Relaxed structures from a DFT study of interstitial O in a stack of amorphous SiO2 between TiN(001) electrodes with 1.7 more O per nm²

They can include metastable forms and reference structures, such as a clean host or a free molecule. Learned potentials proposed many of the starting structures, and made any amorphous part.

A periodic cell (N65O93Si44Ti65), relaxed in r2SCAN:
267
Lattice="10.79 0 0 0 10.79 0 -0.142 -1.2255 29.3194" pbc="T T T"
N 4.909 5.146 0.04
N 2.402 6.874 0.036
N 4.012 9.317 0.046
N 1.553 0.19 0.112
Ti 3.636 0.551 0.098
N 5.748 1.016 0.114
Ti 7.833 1.374 0.135
N 9.937 1.847 0.087
N 3.242 2.68 0.05
Ti 9.588 3.944 0.087
N 0.781 4.336 0.058
Ti 4.435 7.305 0.055
N 6.591 7.691 0.117
N 10.693 8.507 0.138
N 8.253 10.161 0.069
Ti 1.192 2.271 0.2
Ti 2.826 4.744 0.162
N 9.041 6.022 0.151
Ti 8.651 8.105 0.218
Ti 10.302 10.592 0.223
N 3.67 0.604 2.143
N 7.811 1.455 2.139
N 5.346 3.103 2.121
N 2.84 4.766 2.145
Ti 4.943 5.166 2.135
N 6.986 5.584 2.126
N 4.483 7.241 2.143
N 6.144 9.739 2.147
Ti 1.606 0.137 2.207
Ti 5.738 1.026 2.165
Ti 9.881 1.887 2.198
N 1.189 2.269 2.168
Ti 3.312 2.681 2.163
N 9.464 3.929 2.166
Ti 0.729 4.381 2.191
Ti 9.049 5.966 2.193
N 0.343 6.42 2.159
Ti 2.421 6.887 2.172
Ti 6.532 7.639 2.189
N 8.643 8.082 2.195
Ti 10.771 8.467 2.227
N 2.002 8.907 2.165
Ti 4.049 9.318 2.156
Ti 8.206 10.175 2.216
N 10.299 10.57 2.197
Ti 7.388 3.523 2.273
Ti 3.676 0.611 4.216
Ti 7.814 1.421 4.236
N 1.595 0.184 4.296
N 5.74 1.02 4.288
N 9.884 1.853 4.323
Ti 1.182 2.265 4.302
N 3.25 2.679 4.269
Ti 5.305 3.1 4.339
N 7.401 3.514 4.29
Ti 9.491 3.931 4.305
N 0.765 4.349 4.294
Ti 2.839 4.758 4.254
N 4.91 5.174 4.271
Ti 6.966 5.601 4.251
N 9.057 6.003 4.308
Ti 0.348 6.424 4.293
N 2.411 6.842 4.291
Ti 4.489 7.247 4.288
N 6.56 7.668 4.301
Ti 8.636 8.072 4.326
N 10.726 8.482 4.308
N 4.075 9.327 4.289
Ti 6.16 9.733 4.31
N 8.223 10.15 4.311
Ti 10.292 10.562 4.302
Ti 2.001 8.909 4.372
N 10.303 -0.233 6.43
Ti 1.628 0.174 6.398
N 3.68 0.62 6.423
Ti 5.741 1.024 6.399
N 7.811 1.44 6.442
Ti 9.869 1.854 6.441
N 1.165 2.262 6.378
Ti 3.235 2.649 6.362
N 5.329 3.108 6.41
Ti 7.431 3.509 6.423
Ti 0.724 4.365 6.401
N 2.837 4.758 6.413
Ti 4.943 5.189 6.402
N 6.981 5.58 6.441
Ti 9.031 5.955 6.425
Ti 2.423 6.845 6.411
N 4.486 7.254 6.441
Ti 6.55 7.632 6.41
N 8.636 8.07 6.426
Ti 10.722 8.465 6.407
Ti 4.087 9.369 6.42
N 6.153 9.732 6.429
Ti 8.2 10.196 6.402
N 9.472 3.913 6.469
N 0.336 6.412 6.455
N 2.011 8.903 6.45
Ti 1.216 2.237 8.409
N 3.244 2.714 8.4
Ti 5.318 3.123 8.379
N 0.768 4.31 8.42
Ti 2.825 4.729 8.447
Ti 8.633 8.03 8.417
Ti 10.28 -0.324 8.473
N 1.633 0.182 8.466
N 5.74 1.046 8.532
N 7.381 3.52 8.518
N 4.895 5.18 8.537
N 2.436 6.824 8.521
Ti 4.477 7.239 8.476
N 6.557 7.634 8.469
N 10.7 8.463 8.547
Ti 2.013 8.935 8.478
N 4.069 9.394 8.486
N 8.242 10.134 8.453
Ti 9.463 3.994 8.606
N 9.035 5.991 8.552
Ti 6.153 9.757 8.579
N 9.93 1.807 8.653
Ti 0.365 6.42 8.663
Ti 3.667 0.702 8.803
Ti 7.772 1.401 8.825
Ti 6.938 5.608 8.809
O 0.974 2.116 10.443
O 6.324 9.576 10.428
O 8.296 1.371 10.522
O 0.508 6.039 10.477
O 10.433 -0.077 10.571
O 3.476 1.381 10.582
Si 9.969 1.708 10.632
O 9.624 3.571 10.687
O 6.857 5.763 10.659
O 2.558 4.097 10.821
O 4.102 8.097 10.858
O 1.691 8.852 10.853
Si 2.403 2.438 11.192
Si 1.49 5.236 11.457
Si 5.398 8.93 11.518
Si 0.565 9.838 11.593
O 8.452 7.57 11.772
Si 2.757 7.946 11.777
Si 7.112 6.64 11.973
O 2.424 6.406 12.071
O 10.129 1.917 12.318
Si 10.032 3.534 12.312
O 5.994 7.714 12.385
O 1.405 0.016 12.518
O 0.605 4.405 12.516
O 10.587 8.807 12.54
O 4.907 10.091 12.524
O 2.396 2.316 12.821
Si 9.314 8.016 13.076
O 2.965 8.594 13.246
O 7.264 5.755 13.317
O 9.101 4.01 13.538
Si 1.953 0.995 13.661
O 9.711 6.617 13.813
Si 4.015 9.713 13.815
Si 8.621 5.43 14.125
O 8.532 8.97 14.134
O 3.234 0.238 14.331
O 0.858 1.235 14.821
O 4.965 9.063 14.937
O 8.357 5.454 15.72
Si 8.693 9.276 15.729
O 9.95 -0.493 15.977
Si 0.391 0.569 16.229
O 7.191 9.715 16.277
O 9.18 7.902 16.427
Si 5.618 9.205 16.405
Si 9.124 6.348 16.837
O 1.8 0.083 16.916
O 10.564 5.649 17.076
O 5.658 7.749 17.147
O 4.515 -0.652 17.196
O 10.521 1.684 17.182
Si 3.002 -0.52 17.834
O 2.382 8.792 18.135
O 8.411 6.341 18.281
O 1.904 6.106 18.37
Si 0.531 5.242 18.458
O 0.577 3.632 18.629
Si 10.543 2.227 18.695
Si 5.591 7.352 18.721
O 6.061 5.804 18.95
Si 2.53 7.457 19.018
O 3.28 0.39 19.166
O 8.998 2.315 19.226
O 4.094 7.282 19.296
O 6.319 8.617 19.483
O 0.543 1.176 19.641
O 6.91 0.555 19.727
O 10.458 5.726 19.756
Si 8.944 6.28 19.808
O 6.646 3.205 19.952
Si 7.689 1.947 20.133
Si 6.467 4.815 20.181
Si 6.376 -0.841 20.438
O 8.977 7.744 20.431
O 1.833 7.724 20.463
O 7.936 5.331 20.653
Si 3.482 0.293 20.783
O 10.149 -0.81 20.917
O 4.856 -0.584 21.015
Si 0.513 0.324 21.018
O 2.471 5.182 20.953
O 2.015 -0.251 21.303
O 5.301 5.059 21.273
Si 9.022 8.956 21.475
Si 2.005 6.629 21.633
O 7.527 9.6 21.551
O 3.695 1.666 21.651
O 8.192 1.724 21.673
Si 3.833 5.189 21.901
O 0.023 1.315 22.201
O 0.693 6.642 22.524
O 3.421 6.675 22.505
Si 9.356 1.674 22.808
O 9.507 8.405 22.922
O 3.664 4.01 22.958
Si 3.694 2.409 23.099
O 9.117 5.838 23.184
O 9.506 3.173 23.387
Si 10.198 7.022 23.415
O 7.091 4.09 23.725
O 5.146 2.151 23.834
O 2.337 2.08 23.941
Si 8.669 4.462 23.895
O 9.04 0.574 23.989
Si 6.121 3.15 24.654
O -0.04 7.2 24.927
O 1.785 9.198 25.049
O 3.88 0.12 25.108
Si 1.446 2.178 25.29
O 0.32 1.03 25.448
O 9.07 4.72 25.434
Si 9.703 0.219 25.454
O 0.68 3.573 25.528
O 5.136 4.14 25.487
O 4.147 8.228 25.532
O 6.293 6.578 25.583
O 7.133 2.409 25.677
Si 3.225 9.522 25.679
Si 0.557 8.42 25.817
O 10.109 9.492 25.874
Si 10.221 4.155 26.401
Si 5.801 5.25 26.436
Si 5.298 7.562 26.428
O 2.5 1.958 26.522
O 8.626 0.617 26.619
Si 3.742 0.912 26.565
Si 7.968 2.079 27.023
O 3.24 -0.572 27.237
O 9.4 2.949 27.216
O 4.648 6.19 27.24
O 1.222 7.959 27.215
O 4.996 1.568 27.255
O 6.89 4.612 27.386
O -0.001 5.217 27.425
O 6.001 8.59 27.392
N 7.384 2.113 28.665
Ti 1.721 7.712 29.037
Ti 5.112 1.834 29.16
Ti 6.848 4.476 29.287
Ti 0.199 5.225 29.285
Ti 6.07 8.516 29.287
